Relaxed crystal structures

Cu2InAlS4 (I-42m), relaxed in r2SCAN:
{"group": "I-42m", "cell": {"a": 5.414, "c": 10.73}, "sites": [["Cu", "4d", 0, 0.5, 0.25], ["In", "2a", 0, 0, 0], ["Al", "2b", 0, 0, 0.5], ["S", "8i", 0.2323, 0.2323, 0.3689]]}
